Relaxed point defects in Ti2V2C3 (C2/m)

Each is one defect in a periodic cell, named by the atoms that it adds and removes. Nearby atoms may have rearranged, and its site needn't be the most stable one. Unless it was free, the lattice is the bulk crystal's, which may come from another functional.

N in place of one C atom (C29NTi20V20), relaxed in r2SCAN:
70
Lattice="-3.7984 7.5525 -4.9564 -3.7984 -7.5525 -4.9564 -10.0649 0 0.0158" pbc="T T T"
Ti -13.995 0 -9.241
C -15.445 -1.508 -8.631
C -10.399 0 -8.639
C -15.445 1.508 -8.631
V -11.628 -1.509 -8.159
V -6.6 0 -8.164
V -11.628 1.509 -8.159
V -14.861 -4.531 -6.69
V -9.83 -3.023 -6.695
V -14.863 -1.509 -6.688
V -9.828 0 -6.694
V -14.863 1.509 -6.688
V -9.83 3.023 -6.695
V -14.861 4.531 -6.69
C -11.057 -4.533 -6.217
C -6.019 -3.022 -6.223
C -11.052 -1.511 -6.216
C -6.026 0 -6.231
C -11.052 1.511 -6.216
C -6.019 3.022 -6.223
C -11.057 4.533 -6.217
Ti -12.5 -6.051 -5.596
Ti -7.463 -4.534 -5.609
Ti -12.498 -3.024 -5.601
Ti -7.466 -1.512 -5.609
Ti -12.496 0 -5.598
Ti -7.466 1.512 -5.609
Ti -12.498 3.024 -5.601
Ti -7.463 4.534 -5.609
Ti -12.5 6.051 -5.596
C -3.798 -4.541 -4.956
C -3.798 -1.512 -4.956
C -3.798 1.512 -4.956
C -3.798 4.541 -4.956
C -8.831 -6.043 -4.948
C -8.831 -3.023 -4.948
C -8.831 0 -4.948
C -8.831 3.023 -4.948
C -8.831 6.043 -4.948
Ti -5.161 -6.051 -4.301
Ti -10.199 -4.534 -4.288
Ti -5.164 -3.024 -4.296
Ti -10.196 -1.512 -4.288
Ti -5.166 0 -4.298
Ti -10.196 1.512 -4.288
Ti -5.164 3.024 -4.296
Ti -10.199 4.534 -4.288
Ti -5.161 6.051 -4.301
C -6.605 -4.533 -3.68
C -11.642 -3.022 -3.674
C -6.61 -1.511 -3.681
C -11.636 0 -3.666
C -6.61 1.511 -3.681
C -11.642 3.022 -3.674
C -6.605 4.533 -3.68
V -2.8 -4.531 -3.207
V -7.831 -3.023 -3.202
V -2.799 -1.509 -3.209
V -7.833 0 -3.203
V -2.799 1.509 -3.209
V -7.831 3.023 -3.202
V -2.8 4.531 -3.207
V -6.034 -1.509 -1.738
V -11.061 0 -1.733
V -6.034 1.509 -1.738
C -2.217 -1.508 -1.266
C -7.263 0 -1.258
C -2.217 1.508 -1.266
Ti -3.666 0 -0.656
N 0 0 0
